Relaxed structures: Sn(100) on TaN(10−11) (ε-TaN structure)

The metal film is strained to fit the substrate, and the learned potential PET-MAD placed it. DFT then relaxed the substrate's upper half and the film's two nearest planes, with the rest of the film rigid.

The strained film alone (48 Sn atoms), relaxed in r2SCAN+rVV10:
48
Lattice="-8.2105 4.6691 0 -7.3649 -9.3381 0 0 0 31.1084" pbc="T T F"
Sn -6.89 -3.873 16.41
Sn -9.651 -2.314 16.4
Sn -12.413 -0.773 16.417
Sn -1.687 0.001 16.422
Sn -4.391 1.599 16.39
Sn -7.15 3.126 16.397
Sn -6.951 -7.113 16.5
Sn -9.648 -5.485 16.485
Sn -12.424 -3.958 16.515
Sn -8.234 0.338 16.646
Sn -2.775 -2.788 16.652
Sn -5.492 -1.194 16.662
Sn -4.331 1.6 19.339
Sn -7.071 3.149 19.345
Sn -6.893 -7.081 19.439
Sn -9.617 -5.513 19.431
Sn -12.359 -3.963 19.448
Sn -6.946 -3.83 19.364
Sn -9.684 -2.284 19.354
Sn -12.428 -0.734 19.364
Sn -1.598 0.028 19.357
Sn -2.683 -2.777 19.593
Sn -5.412 -1.209 19.605
Sn -8.157 0.344 19.594
Sn -6.362 -7.426 22.372
Sn -9.099 -5.869 22.372
Sn -4.521 -5.091 22.372
Sn -11.836 -4.313 22.372
Sn -7.258 -3.535 22.372
Sn -9.995 -1.979 22.372
Sn -4.048 -1.979 22.372
Sn -6.785 -0.422 22.372
Sn -2.207 0.356 22.372
Sn -9.522 1.134 22.372
Sn -4.944 1.912 22.372
Sn -7.681 3.469 22.372
Sn -7.046 -7.037 25.305
Sn -9.783 -5.48 25.305
Sn -12.52 -3.924 25.305
Sn -6.574 -3.924 25.305
Sn -9.311 -2.368 25.305
Sn -4.732 -1.589 25.305
Sn -12.047 -0.811 25.305
Sn -7.469 -0.033 25.305
Sn -1.523 -0.033 25.305
Sn -10.206 1.523 25.305
Sn -4.26 1.523 25.305
Sn -6.996 3.08 25.305

The substrate's slab alone (48 N and 48 Ta atoms), relaxed in r2SCAN+rVV10:
96
Lattice="-8.2105 4.6691 0 -7.3649 -9.3381 0 0 0 31.1084" pbc="T T F"
N -7.51 -7.619 5.5
N -9.774 -2.95 5.5
N -3.827 -2.95 5.5
N -6.091 1.719 5.5
Ta -9.395 -7.481 6.058
Ta -11.659 -2.812 6.058
Ta -5.713 -2.812 6.058
Ta -7.976 1.857 6.058
N -13.296 -4.224 6.328
N -7.35 -4.224 6.328
N -9.614 0.445 6.328
N -3.667 0.445 6.328
Ta -12.552 -6.09 6.386
Ta -6.605 -6.09 6.386
Ta -8.869 -1.421 6.386
Ta -2.923 -1.421 6.386
Ta -15.36 -4.6 6.712
Ta -9.414 -4.6 6.712
Ta -11.678 0.069 6.712
Ta -5.731 0.069 6.712
N -10.728 -6.317 7.314
N -12.992 -1.648 7.314
N -7.045 -1.648 7.314
N -9.309 3.021 7.314
N -8.814 -8.29 7.854
N -11.078 -3.621 7.854
N -5.132 -3.621 7.854
N -7.396 1.048 7.854
Ta -13.176 -3.505 8.383
Ta -7.23 -3.505 8.383
Ta -9.493 1.164 8.383
Ta -3.547 1.164 8.383
Ta -7.935 -6.717 8.793
N -14.778 -4.896 8.791
N -8.832 -4.896 8.791
Ta -10.199 -2.048 8.793
Ta -4.252 -2.048 8.793
N -11.096 -0.227 8.791
N -5.149 -0.227 8.791
Ta -6.516 2.621 8.793
Ta -10.907 -5.292 9.193
Ta -4.96 -5.292 9.193
Ta -7.224 -0.623 9.193
Ta -1.278 -0.623 9.193
N -6.16 -7.003 9.752
N -8.424 -2.333 9.752
N -2.477 -2.333 9.752
N -4.741 2.336 9.752
N -12.509 -4.315 10.275
N -6.563 -4.315 10.275
N -8.827 0.354 10.275
N -2.88 0.354 10.275
Ta -14.594 -4.198 10.835
Ta -8.648 -4.198 10.835
Ta -10.912 0.472 10.835
Ta -4.965 0.472 10.835
Ta -9.37 -7.414 11.234
N -10.245 -5.582 11.237
Ta -11.634 -2.745 11.234
Ta -5.687 -2.745 11.234
N -12.509 -0.912 11.237
N -6.562 -0.912 11.237
Ta -7.951 1.924 11.234
N -8.826 3.757 11.237
Ta -12.329 -5.978 11.644
Ta -6.382 -5.978 11.644
Ta -8.646 -1.309 11.644
Ta -2.7 -1.308 11.644
N -7.589 -7.697 12.174
N -9.854 -3.028 12.174
N -3.907 -3.028 12.174
N -6.171 1.641 12.174
N -13.9 -4.974 12.714
N -7.954 -4.974 12.714
N -10.218 -0.305 12.714
N -4.271 -0.305 12.714
Ta -10.115 -4.943 13.316
Ta -4.169 -4.943 13.316
Ta -6.433 -0.274 13.316
Ta -0.487 -0.274 13.316
Ta -12.95 -3.401 13.642
Ta -7.003 -3.401 13.642
Ta -9.267 1.268 13.642
Ta -3.321 1.268 13.642
N -11.689 -6.329 13.7
N -5.743 -6.329 13.7
N -8.007 -1.66 13.7
N -2.06 -1.66 13.7
Ta -7.865 -6.741 13.97
Ta -10.129 -2.072 13.97
Ta -4.183 -2.072 13.97
Ta -6.447 2.597 13.97
N -8.924 -8.306 14.527
N -11.188 -3.637 14.527
N -5.242 -3.637 14.527
N -7.506 1.032 14.527

The strained film alone (48 Sn atoms), relaxed in r2SCAN+rVV10:
48
Lattice="-8.2105 4.6691 0 -7.3649 -9.3381 0 0 0 31.1084" pbc="T T F"
Sn -7.631 -7.756 16.374
Sn -10.368 -6.2 16.374
Sn -5.351 -5.524 16.37
Sn -13.105 -4.643 16.374
Sn -8.087 -3.968 16.37
Sn -10.824 -2.412 16.37
Sn -5.317 -2.309 16.374
Sn -8.054 -0.753 16.374
Sn -3.036 -0.077 16.37
Sn -10.791 0.804 16.374
Sn -5.773 1.479 16.37
Sn -8.51 3.036 16.37
Sn -7.871 -7.475 19.319
Sn -10.608 -5.919 19.319
Sn -5.119 -5.793 19.314
Sn -13.345 -4.362 19.319
Sn -7.856 -4.236 19.314
Sn -10.593 -2.68 19.314
Sn -5.557 -2.028 19.319
Sn -8.294 -0.471 19.319
Sn -2.805 -0.346 19.314
Sn -11.031 1.085 19.319
Sn -5.542 1.211 19.314
Sn -8.279 2.767 19.314
Sn -7.41 -7.81 22.304
Sn -10.147 -6.254 22.304
Sn -5.569 -5.476 22.304
Sn -12.884 -4.697 22.304
Sn -8.305 -3.919 22.304
Sn -11.042 -2.363 22.304
Sn -5.096 -2.363 22.304
Sn -7.833 -0.806 22.304
Sn -3.255 -0.028 22.304
Sn -10.569 0.75 22.304
Sn -5.991 1.528 22.304
Sn -8.728 3.084 22.304
Sn -8.094 -7.421 25.237
Sn -10.831 -5.865 25.237
Sn -4.884 -5.865 25.237
Sn -13.568 -4.308 25.237
Sn -7.621 -4.308 25.237
Sn -3.043 -3.53 25.237
Sn -10.358 -2.752 25.237
Sn -5.78 -1.974 25.237
Sn -8.517 -0.417 25.237
Sn -2.57 -0.417 25.237
Sn -5.307 1.139 25.237
Sn -8.044 2.695 25.237
